Relaxed structures from a DFT study of SiCl3N(CH3)2 adsorbed on Si-terminated MnP-type RhSi(011) (axes b < a < c)

They can include metastable forms and reference structures, such as a clean host or a free molecule. Learned potentials proposed many of the starting structures, and made any amorphous part.

A slab (C2Cl3H6NRh48Si49), relaxed in rev-vdW-DF2 with the first 48 atoms held:
109
Lattice="13.2151 0 0 -5.5688 11.9845 0 0 0 25" pbc="T T F"
Si 12.645 1.027 6
Si 5.431 1.414 6
Si 7.949 4.023 6
Si 0.735 4.41 6
Si 3.253 7.019 6
Si 9.255 7.406 6
Si -1.443 10.016 6
Si 4.559 10.403 6
Rh 10.353 0.718 6.726
Rh 1.421 2.201 6.726
Rh 5.657 3.714 6.726
Rh 9.94 5.197 6.726
Rh 0.961 6.71 6.726
Rh 5.244 8.194 6.726
Rh -3.735 9.707 6.726
Rh 0.548 11.19 6.726
Rh 3.475 0.243 6.992
Rh 7.711 1.756 6.992
Rh -1.221 3.239 6.992
Rh 3.015 4.752 6.992
Rh 7.298 6.235 6.992
Rh -1.681 7.748 6.992
Rh 2.602 9.231 6.992
Rh 6.838 10.744 6.992
Si 3.701 2.543 7.718
Si 9.702 2.93 7.718
Si -0.995 5.539 7.718
Si 5.006 5.926 7.718
Si 7.524 8.535 7.718
Si 0.31 8.922 7.718
Si 2.828 11.531 7.718
Si -4.386 11.918 7.718
Si 0.161 2.173 8.795
Si 6.162 2.559 8.795
Si 8.68 5.169 8.795
Si 1.466 5.556 8.795
Si 3.984 8.165 8.795
Si -3.23 8.552 8.795
Si -0.712 11.161 8.795
Si 5.289 11.548 8.795
Rh 6.848 0.35 9.521
Rh 11.084 1.863 9.521
Rh 2.152 3.346 9.521
Rh 6.388 4.859 9.521
Rh -2.544 6.343 9.521
Rh 1.692 7.856 9.521
Rh 5.975 9.339 9.521
Rh -3.004 10.852 9.521
Rh 4.224 1.393 9.724
Rh 8.443 2.921 9.731
Rh -0.471 4.393 9.734
Rh 3.747 5.915 9.726
Rh 8.047 7.388 9.732
Rh -0.95 8.912 9.732
Rh 3.349 10.384 9.731
Rh 7.569 11.909 9.729
Si 9.124 0.709 10.482
Si 1.938 1.089 10.476
Si 4.427 3.698 10.485
Si 10.452 4.08 10.483
Si -0.266 6.701 10.482
Si 5.753 7.076 10.48
Si 8.253 9.697 10.48
Si 1.056 10.072 10.484
Si 5.612 0.473 11.662
Si 11.702 0.801 11.66
Si 0.946 3.453 11.684
Si 7.011 3.797 11.666
Si 9.444 6.464 11.664
Si 2.319 6.788 11.66
Si 4.746 9.462 11.663
Si -2.373 9.796 11.665
Rh 3.019 4.581 12.246
Rh 3.31 0.189 12.261
Rh 7.712 1.588 12.262
Rh -1.37 3.169 12.272
Rh 7.143 6.167 12.266
Rh -1.675 7.58 12.266
Rh 2.446 9.162 12.268
Rh 6.839 10.575 12.263
Rh 0.716 1.171 12.472
Rh 5.007 2.64 12.511
Rh 9.241 4.17 12.503
Rh 0.325 5.636 12.508
Rh 4.543 7.171 12.5
Rh 8.846 8.64 12.503
Rh -0.152 10.164 12.509
Rh 4.145 11.637 12.506
Si 9.942 1.959 13.044
Si 5.237 4.956 13.024
Si -1.977 5.347 13.04
Si 0.552 7.945 13.043
Si 6.54 8.344 13.041
Si -4.148 10.949 13.021
Si 1.843 11.34 13.04
Si 2.708 2.35 13.192
H 2.01 4.614 14.983
H 0.333 2.864 15.072
H 0.798 1.158 15.311
N 2.415 2.562 15.334
Cl 5.466 1.957 15.643
C 0.994 2.189 15.636
H 3.658 4.293 15.566
C 2.605 4.009 15.684
Cl -2.426 11.563 16.083
Si 3.576 1.551 16.264
H 0.795 2.291 16.715
H 2.278 4.19 16.719
Cl 3.396 2.055 18.244

A slab (C2Cl3H6NRh48Si49), relaxed in rev-vdW-DF2 with the first 48 atoms held:
109
Lattice="13.2151 0 0 -5.5688 11.9845 0 0 0 25" pbc="T T F"
Si 12.645 1.027 6
Si 5.431 1.414 6
Si 7.949 4.023 6
Si 0.735 4.41 6
Si 3.253 7.019 6
Si 9.255 7.406 6
Si -1.443 10.016 6
Si 4.559 10.403 6
Rh 10.353 0.718 6.726
Rh 1.421 2.201 6.726
Rh 5.657 3.714 6.726
Rh 9.94 5.197 6.726
Rh 0.961 6.71 6.726
Rh 5.244 8.194 6.726
Rh -3.735 9.707 6.726
Rh 0.548 11.19 6.726
Rh 3.475 0.243 6.992
Rh 7.711 1.756 6.992
Rh -1.221 3.239 6.992
Rh 3.015 4.752 6.992
Rh 7.298 6.235 6.992
Rh -1.681 7.748 6.992
Rh 2.602 9.231 6.992
Rh 6.838 10.744 6.992
Si 3.701 2.543 7.718
Si 9.702 2.93 7.718
Si -0.995 5.539 7.718
Si 5.006 5.926 7.718
Si 7.524 8.535 7.718
Si 0.31 8.922 7.718
Si 2.828 11.531 7.718
Si -4.386 11.918 7.718
Si 0.161 2.173 8.795
Si 6.162 2.559 8.795
Si 8.68 5.169 8.795
Si 1.466 5.556 8.795
Si 3.984 8.165 8.795
Si -3.23 8.552 8.795
Si -0.712 11.161 8.795
Si 5.289 11.548 8.795
Rh 6.848 0.35 9.521
Rh 11.084 1.863 9.521
Rh 2.152 3.346 9.521
Rh 6.388 4.859 9.521
Rh -2.544 6.343 9.521
Rh 1.692 7.856 9.521
Rh 5.975 9.339 9.521
Rh -3.004 10.852 9.521
Rh 4.222 1.395 9.731
Rh 8.442 2.919 9.73
Rh -0.473 4.393 9.73
Rh 3.745 5.92 9.729
Rh 8.044 7.389 9.733
Rh -0.951 8.91 9.728
Rh 3.352 10.385 9.727
Rh 7.569 11.908 9.731
Si 9.127 0.709 10.48
Si 1.928 1.083 10.483
Si 4.43 3.707 10.474
Si 10.447 4.083 10.477
Si -0.258 6.701 10.499
Si 5.748 7.078 10.486
Si 8.251 9.698 10.482
Si 1.063 10.063 10.472
Si 5.617 0.47 11.664
Si 11.711 0.804 11.663
Si 0.922 3.472 11.659
Si 7.016 3.797 11.658
Si 9.44 6.471 11.661
Si 2.29 6.811 11.685
Si 4.739 9.46 11.664
Si -2.382 9.782 11.662
Rh 3.019 4.588 12.249
Rh 3.318 0.171 12.266
Rh 7.713 1.588 12.263
Rh -1.376 3.177 12.258
Rh 7.14 6.17 12.268
Rh -1.671 7.573 12.263
Rh 2.44 9.162 12.258
Rh 6.839 10.577 12.267
Rh 0.72 1.18 12.507
Rh 5.018 2.646 12.498
Rh 9.236 4.17 12.498
Rh 0.331 5.653 12.526
Rh 4.536 7.168 12.509
Rh 8.84 8.641 12.508
Rh -0.163 10.149 12.476
Rh 4.15 11.64 12.503
Si 9.941 1.96 13.043
Si 2.72 2.353 13.032
Si 5.248 4.949 13.025
Si -1.99 5.352 13.025
Si 6.537 8.346 13.041
Si -4.148 10.948 13.042
Si 1.841 11.333 13.008
Si 0.542 7.963 13.207
H -1.503 8.617 15.212
N 0.508 7.983 15.416
H 0.394 10.091 15.382
H 2.053 9.453 15.521
Cl 0.763 4.857 15.579
H -1.322 6.882 15.551
Cl 3.421 6.93 15.69
C -0.936 7.878 15.798
C 1.017 9.319 15.856
Si 1.468 6.669 16.165
H -1.055 8.075 16.874
H 0.95 9.411 16.951
Cl 1.255 6.807 18.2

A slab (C2Cl3H6NRh48Si49), relaxed in rev-vdW-DF2 with the first 48 atoms held:
109
Lattice="13.2151 0 0 -5.5688 11.9845 0 0 0 25" pbc="T T F"
Si 12.645 1.027 6
Si 5.431 1.414 6
Si 7.949 4.023 6
Si 0.735 4.41 6
Si 3.253 7.019 6
Si 9.255 7.406 6
Si -1.443 10.016 6
Si 4.559 10.403 6
Rh 10.353 0.718 6.726
Rh 1.421 2.201 6.726
Rh 5.657 3.714 6.726
Rh 9.94 5.197 6.726
Rh 0.961 6.71 6.726
Rh 5.244 8.194 6.726
Rh -3.735 9.707 6.726
Rh 0.548 11.19 6.726
Rh 3.475 0.243 6.992
Rh 7.711 1.756 6.992
Rh -1.221 3.239 6.992
Rh 3.015 4.752 6.992
Rh 7.298 6.235 6.992
Rh -1.681 7.748 6.992
Rh 2.602 9.231 6.992
Rh 6.838 10.744 6.992
Si 3.701 2.543 7.718
Si 9.702 2.93 7.718
Si -0.995 5.539 7.718
Si 5.006 5.926 7.718
Si 7.524 8.535 7.718
Si 0.31 8.922 7.718
Si 2.828 11.531 7.718
Si -4.386 11.918 7.718
Si 0.161 2.173 8.795
Si 6.162 2.559 8.795
Si 8.68 5.169 8.795
Si 1.466 5.556 8.795
Si 3.984 8.165 8.795
Si -3.23 8.552 8.795
Si -0.712 11.161 8.795
Si 5.289 11.548 8.795
Rh 6.848 0.35 9.521
Rh 11.084 1.863 9.521
Rh 2.152 3.346 9.521
Rh 6.388 4.859 9.521
Rh -2.544 6.343 9.521
Rh 1.692 7.856 9.521
Rh 5.975 9.339 9.521
Rh -3.004 10.852 9.521
Rh 4.223 1.394 9.73
Rh 8.443 2.919 9.732
Rh -0.474 4.391 9.732
Rh 3.747 5.918 9.729
Rh 8.045 7.387 9.726
Rh -0.95 8.912 9.732
Rh 3.354 10.385 9.732
Rh 7.569 11.909 9.727
Si 9.126 0.709 10.481
Si 1.93 1.084 10.48
Si 4.432 3.703 10.472
Si 10.449 4.079 10.485
Si -0.268 6.7 10.482
Si 5.752 7.083 10.498
Si 8.246 9.697 10.475
Si 1.061 10.073 10.48
Si 5.624 0.469 11.662
Si 11.713 0.794 11.662
Si 0.923 3.466 11.662
Si 7.027 3.8 11.662
Si 9.437 6.459 11.665
Si 2.318 6.793 11.656
Si 4.776 9.442 11.688
Si -2.378 9.787 11.666
Rh 3.02 4.581 12.25
Rh 3.323 0.174 12.264
Rh 7.719 1.586 12.268
Rh -1.373 3.168 12.268
Rh 7.137 6.178 12.269
Rh -1.68 7.577 12.264
Rh 2.454 9.162 12.264
Rh 6.847 10.572 12.254
Rh 0.724 1.178 12.502
Rh 5.022 2.642 12.495
Rh 9.245 4.168 12.513
Rh 0.327 5.643 12.505
Rh 4.545 7.17 12.519
Rh 8.833 8.626 12.485
Rh -0.149 10.162 12.501
Rh 4.149 11.627 12.501
Si 9.947 1.95 13.043
Si 2.72 2.352 13.043
Si 5.251 4.944 13
Si -1.977 5.347 13.044
Si 0.549 7.951 13.033
Si -4.148 10.942 13.016
Si 1.848 11.338 13.041
Si 6.546 8.334 13.208
H 6.333 10.683 14.987
H 4.738 9.928 15.221
N 6.41 8.6 15.359
H 8.35 9.444 15.355
Cl 3.58 7.252 15.516
H 8.323 7.682 15.624
C 5.776 9.942 15.582
C 7.82 8.628 15.866
Cl 6.432 5.551 16.122
Si 5.475 7.339 16.233
H 5.808 10.209 16.649
H 7.836 8.804 16.953
Cl 5.387 7.871 18.213

A slab (C2Cl3H6NRh48Si49), relaxed in rev-vdW-DF2 with the first 48 atoms held:
109
Lattice="13.2151 0 0 -5.5688 11.9845 0 0 0 25" pbc="T T F"
Si 12.645 1.027 6
Si 5.431 1.414 6
Si 7.949 4.023 6
Si 0.735 4.41 6
Si 3.253 7.019 6
Si 9.255 7.406 6
Si -1.443 10.016 6
Si 4.559 10.403 6
Rh 10.353 0.718 6.726
Rh 1.421 2.201 6.726
Rh 5.657 3.714 6.726
Rh 9.94 5.197 6.726
Rh 0.961 6.71 6.726
Rh 5.244 8.194 6.726
Rh -3.735 9.707 6.726
Rh 0.548 11.19 6.726
Rh 3.475 0.243 6.992
Rh 7.711 1.756 6.992
Rh -1.221 3.239 6.992
Rh 3.015 4.752 6.992
Rh 7.298 6.235 6.992
Rh -1.681 7.748 6.992
Rh 2.602 9.231 6.992
Rh 6.838 10.744 6.992
Si 3.701 2.543 7.718
Si 9.702 2.93 7.718
Si -0.995 5.539 7.718
Si 5.006 5.926 7.718
Si 7.524 8.535 7.718
Si 0.31 8.922 7.718
Si 2.828 11.531 7.718
Si -4.386 11.918 7.718
Si 0.161 2.173 8.795
Si 6.162 2.559 8.795
Si 8.68 5.169 8.795
Si 1.466 5.556 8.795
Si 3.984 8.165 8.795
Si -3.23 8.552 8.795
Si -0.712 11.161 8.795
Si 5.289 11.548 8.795
Rh 6.848 0.35 9.521
Rh 11.084 1.863 9.521
Rh 2.152 3.346 9.521
Rh 6.388 4.859 9.521
Rh -2.544 6.343 9.521
Rh 1.692 7.856 9.521
Rh 5.975 9.339 9.521
Rh -3.004 10.852 9.521
Rh 4.223 1.396 9.732
Rh 8.439 2.919 9.727
Rh -0.473 4.392 9.725
Rh 3.746 5.915 9.73
Rh 8.047 7.389 9.732
Rh -0.95 8.912 9.731
Rh 3.353 10.387 9.731
Rh 7.568 11.909 9.734
Si 9.127 0.719 10.481
Si 1.931 1.084 10.479
Si 4.43 3.704 10.484
Si 10.445 4.073 10.482
Si -0.267 6.702 10.477
Si 5.753 7.076 10.482
Si 8.25 9.699 10.484
Si 1.058 10.073 10.478
Si 5.624 0.478 11.664
Si 11.687 0.813 11.682
Si 0.92 3.464 11.66
Si 7.018 3.788 11.662
Si 9.441 6.46 11.667
Si 2.322 6.795 11.663
Si 4.751 9.454 11.662
Si -2.378 9.787 11.663
Rh -1.376 3.167 12.243
Rh 3.321 0.175 12.263
Rh 7.731 1.579 12.269
Rh 3.019 4.582 12.266
Rh 7.144 6.162 12.263
Rh -1.677 7.576 12.264
Rh 2.448 9.164 12.262
Rh 6.838 10.579 12.276
Rh 0.718 1.172 12.499
Rh 5.022 2.647 12.51
Rh 9.24 4.152 12.508
Rh 0.331 5.643 12.495
Rh 4.546 7.166 12.506
Rh 8.841 8.638 12.505
Rh -0.154 10.162 12.497
Rh 4.152 11.63 12.479
Si 2.714 2.35 13.04
Si 5.246 4.952 13.039
Si -1.971 5.333 13.005
Si 0.55 7.949 13.041
Si 6.542 8.343 13.045
Si -4.145 10.945 13.037
Si 1.84 11.342 13.022
Si 9.955 1.951 13.202
H 11.795 0.312 14.977
H -0.853 1.997 15.104
H 3.949 11.731 15.159
N 10.258 1.714 15.355
C 11.675 1.255 15.531
Cl 8.184 4.028 15.642
H 8.296 0.931 15.695
C 9.343 0.619 15.808
Cl -1.744 4.52 16.165
Si 9.92 3.21 16.292
H 11.896 1.089 16.598
H 9.552 0.351 16.854
Cl 9.733 2.714 18.273
